Relaxed surfaces of SnBeRb2Te4 (Fddd)

Miller indices refer to the conventional cell with roughly a = 6.6 Å, b = 14.2 Å, c = 25.5 Å. A slab's termination, or an adsorbate's site, needn't be the most stable one. Unless it was free, the lattice is the bulk crystal's, which may come from another functional.

A (001) slab (2 Be, 4 Rb, 2 Sn and 8 Te atoms), relaxed in r2SCAN+rVV10:
16
Lattice="6.6094 0 0 3.3047 7.2993 0 0 0 25.5575" pbc="T T F"
Rb 2.479 1.825 8.113
Te 5.665 4.064 8.148
Te 9.206 6.885 8.148
Be 4.131 5.474 9.572
Sn 7.436 5.474 9.665
Te 2.694 4.057 11.074
Te 5.567 6.892 11.074
Rb 5.783 1.825 11.261
Rb 4.131 5.474 14.296
Te 4.347 0.407 14.484
Te 7.22 3.242 14.484
Sn 2.479 1.825 15.892
Be 5.783 1.825 15.985
Te 0.708 0.414 17.41
Te 4.249 3.235 17.41
Rb 7.436 5.474 17.445

A (011) slab (4 Be, 8 Rb, 4 Sn and 16 Te atoms), relaxed in r2SCAN+rVV10 with the first 8 atoms held:
32
Lattice="6.6094 0 0 0 14.6117 0 0 0 26.8838" pbc="T T F"
Te 1.006 4.96 12.238
Te 2.298 12.266 12.238
Rb 2.479 1.448 12.611
Rb 0.826 8.754 12.611
Rb 4.131 5.871 14.273
Rb 5.783 13.177 14.273
Te 5.603 2.359 14.645
Te 4.311 9.665 14.645
Rb 0.708 2.4 8.401
Te 1.016 6.176 8.357
Rb 2.597 9.705 8.401
Te 2.289 13.482 8.357
Te 3.95 3.6 9.742
Te 5.964 10.906 9.742
Be 2.482 5.565 10.302
Sn 5.782 5.564 10.276
Be 0.823 12.87 10.302
Sn 4.132 12.87 10.276
Te 5.947 0.178 10.957
Te 3.967 7.484 10.957
Te 0.663 7.141 15.927
Te 2.642 14.447 15.927
Sn 0.828 1.755 16.608
Be 4.127 1.754 16.582
Sn 2.477 9.061 16.608
Be 5.787 9.06 16.582
Te 2.659 3.719 17.142
Te 0.646 11.025 17.142
Te 5.593 1.143 18.527
Rb 5.902 4.919 18.483
Te 4.321 8.449 18.527
Rb 4.013 12.225 18.483

A (012) slab (6 Be, 12 Rb, 6 Sn and 24 Te atoms), relaxed in r2SCAN+rVV10 with the first 26 atoms held:
48
Lattice="6.6094 0 0 3.3047 19.3221 0 0 0 31.9016" pbc="T T F"
Be 2.479 13.113 12.364
Sn 5.783 13.113 12.364
Te 3.951 11.09 12.512
Te 2.298 6.069 12.732
Rb 7.436 16.961 13.498
Rb 2.479 2.362 13.622
Te 7.616 13.253 14.388
Te 5.963 8.232 14.608
Sn 4.131 6.209 14.755
Be 7.436 6.209 14.755
Te 5.963 4.186 14.903
Te 4.311 18.487 15.123
Rb 2.479 10.057 15.889
Rb 4.131 14.78 16.013
Te 2.298 6.35 16.779
Te 3.951 1.329 16.999
Be 5.783 18.628 17.146
Sn 9.088 18.628 17.146
Te 7.256 16.605 17.294
Te 5.603 11.584 17.514
Rb 0.826 3.153 18.28
Rb 5.783 7.876 18.404
Te 4.311 18.768 19.17
Te 2.659 13.747 19.389
Be 4.131 11.724 19.537
Sn 7.436 11.724 19.537
Te 5.578 0.622 7.966
Rb 9.203 16.411 9.154
Sn 0.823 0.629 9.938
Te 2.572 2.721 9.91
Be 4.112 0.67 9.952
Te 5.967 17.939 10.129
Te 7.614 13.034 10.339
Rb 5.797 4.17 11.099
Rb 7.39 9.552 11.537
Te 5.577 0.684 11.994
Te 3.955 15.138 12.342
Te 2.655 9.699 19.559
Te 4.337 4.831 19.908
Rb 5.829 15.285 20.365
Rb 4.117 1.345 20.802
Te 5.605 11.803 21.562
Te 7.252 6.898 21.773
Te 0.733 2.794 21.992
Be 5.802 4.844 21.95
Sn 2.482 4.885 21.963
Rb 4.016 8.426 22.747
Te 4.336 4.893 23.935

A (013) slab (6 Be, 12 Rb, 6 Sn and 24 Te atoms), relaxed in r2SCAN+rVV10 with the first 20 atoms held:
48
Lattice="6.6094 0 0 0 25.2931 0 0 0 27.127" pbc="T T F"
Te 2.298 5.803 11.603
Te 4.311 18.449 11.603
Te 5.603 0.524 11.871
Te 1.006 13.171 11.871
Te 5.963 8.282 13.036
Te 0.646 20.928 13.036
Rb 2.479 2.331 13.178
Rb 4.131 14.977 13.178
Be 0.826 6.323 13.563
Sn 4.131 6.323 13.563
Sn 2.479 18.97 13.563
Be 5.783 18.97 13.563
Rb 2.479 10.316 13.949
Rb 4.131 22.962 13.949
Te 5.963 4.365 14.091
Te 0.646 17.011 14.091
Te 5.603 12.122 15.256
Te 1.006 24.769 15.256
Te 2.298 6.844 15.524
Te 4.311 19.49 15.524
Te 1.042 12.347 7.917
Te 5.567 24.994 7.917
Te 2.581 2.11 9.417
Te 4.028 14.756 9.417
Rb 0.777 9.173 9.744
Rb 5.833 21.82 9.744
Sn 0.82 0.081 9.845
Sn 5.79 12.728 9.845
Be 4.117 0.122 9.876
Be 2.492 12.768 9.876
Rb 5.786 3.764 10.325
Rb 0.824 16.41 10.325
Te 3.96 10.784 10.46
Te 2.65 23.431 10.46
Te 3.96 1.862 16.667
Te 2.65 14.509 16.667
Rb 5.786 8.883 16.802
Rb 0.824 21.529 16.802
Be 4.117 12.525 17.251
Sn 0.82 12.565 17.282
Be 2.492 25.171 17.251
Sn 5.79 25.212 17.282
Rb 0.777 3.473 17.383
Rb 5.833 16.12 17.383
Te 2.581 10.537 17.71
Te 4.028 23.183 17.71
Te 1.042 0.299 19.21
Te 5.567 12.946 19.21
